Relaxed point defects in V2SiO5 (P-1)

Each is one defect in a periodic cell, named by the atoms that it adds and removes. Nearby atoms may have rearranged, and its site needn't be the most stable one. Unless it was free, the lattice is the bulk crystal's, which may come from another functional.

One O vacancy (O79Si16V32), relaxed in r2SCAN:
127
Lattice="-6.3419 0.2782 -5.6751 2.2641 0.7003 -11.3551 -15.7689 -15.0919 -11.2925" pbc="T T T"
V -16.075 -11.981 -25.253
Si -18.572 -13.865 -24.295
O -17.537 -12.632 -24.009
O -14.91 -11.872 -23.65
V -16.506 -12.112 -22.366
O -15.809 -13.951 -22.227
O -13.13 -13.178 -21.86
Si -12.291 -11.818 -21.565
O -14.303 -9.15 -21.617
O -18.194 -12.285 -21.279
O -11.672 -8.359 -21.261
Si -10.637 -7.125 -20.982
O -15.576 -11.622 -20.563
O -12.88 -11.029 -20.248
V -13.187 -9.05 -20.023
O -11.129 -6.305 -19.669
O -16.387 -14.155 -19.641
V -17.187 -12.317 -19.568
O -10.001 -10.253 -19.383
V -14.351 -11.57 -19.031
V -9.088 -3.766 -19.048
O -13.723 -13.509 -18.866
O -8.463 -5.65 -18.902
Si -19.697 -14.216 -18.623
O -12.129 -9.044 -18.362
O -18.668 -12.978 -18.339
Si -10.564 -9.453 -18.082
O -16.021 -12.203 -17.973
V -15.343 -14.024 -17.853
V -10.097 -6.169 -17.875
O -9.738 -8.092 -17.759
O -7.049 -7.322 -17.386
V -13.799 -9.245 -17.284
O -13.548 -11.195 -17.22
O -8.249 -3.327 -17.229
O -10.449 -10.438 -16.776
O -5.184 -2.57 -16.763
V -17.648 -12.462 -16.703
V -4.914 -4.534 -16.727
O -16.938 -14.295 -16.555
O -11.691 -6.439 -16.587
O -14.25 -13.527 -16.177
O -8.994 -5.666 -16.211
V -8.636 -7.597 -16.081
V -3.335 0.272 -16.112
O -15.41 -9.467 -15.972
Si -13.417 -12.159 -15.891
Si -8.153 -4.305 -15.916
O -19.342 -12.66 -15.6
O -12.774 -8.712 -15.595
O -6.596 -4.736 -15.633
Si -11.774 -7.457 -15.307
O -4.969 -0.251 -15.09
V -9.667 -9.96 -14.982
O -10.275 -8.074 -15.044
O -16.722 -12.005 -14.911
O -3.983 -4.073 -14.935
V -4.343 -2.132 -14.943
O -13.974 -11.357 -14.585
O -8.708 -3.504 -14.606
V -14.241 -9.356 -14.368
O -7.615 -7.474 -14.286
O -2.302 0.408 -14.317
O -17.52 -14.511 -13.968
O -12.276 -6.641 -13.993
V -5.601 -4.746 -13.926
O -11.09 -10.573 -13.673
O -5.859 -2.742 -13.711
V -10.224 -4.114 -13.373
O -3.107 -2.102 -13.382
V -15.488 -11.972 -13.344
O -15.853 -10.036 -13.346
O -14.854 -13.851 -13.193
O -9.6 -5.992 -13.223
Si -8.105 -6.643 -12.981
O -13.251 -9.377 -12.653
O -7.075 -5.41 -12.694
O -0.496 -1.439 -12.681
Si -11.694 -9.795 -12.37
Si -6.413 -1.942 -12.402
O -4.436 -4.639 -12.326
V -16.49 -14.382 -12.173
V -11.234 -6.514 -12.199
O -10.857 -8.433 -12.073
O -5.572 -0.578 -12.107
O -8.193 -7.69 -11.727
O -2.878 0.197 -11.728
O -9.383 -3.674 -11.553
V -2.177 -1.642 -11.587
O -14.656 -11.533 -11.512
V -14.937 -9.569 -11.541
O -11.591 -10.78 -11.063
V -6.048 -4.88 -11.055
O -6.316 -2.917 -11.088
O -12.816 -6.799 -10.902
O -10.121 -6.017 -10.537
V -9.76 -7.939 -10.408
V -4.465 -0.077 -10.44
O -3.787 -1.886 -10.315
Si -9.284 -4.65 -10.24
O -7.727 -5.082 -9.961
O -1.151 -1.12 -9.946
Si -0.124 0.115 -9.661
O -11.399 -8.466 -9.387
O -6.1 -0.596 -9.416
O -5.119 -4.42 -9.259
V -5.477 -2.479 -9.268
V -10.748 -10.341 -9.249
O -9.838 -3.854 -8.928
V -2.622 -1.782 -8.714
O -8.731 -7.806 -8.615
O -3.434 0.06 -8.645
V -6.739 -5.087 -8.248
O -6.993 -3.087 -8.034
O -4.241 -2.45 -7.705
Si -9.228 -6.991 -7.3
O -8.205 -5.752 -7.011
O -1.628 -1.788 -7.007
Si -7.546 -2.294 -6.72
O -5.572 -4.985 -6.646
O -6.704 -0.931 -6.424
O -4.014 -0.148 -6.056
V -3.311 -1.99 -5.913
O -4.917 -2.234 -4.636
O -2.285 -1.468 -4.276
Si -1.256 -0.234 -3.991
V -3.753 -2.128 -3.035
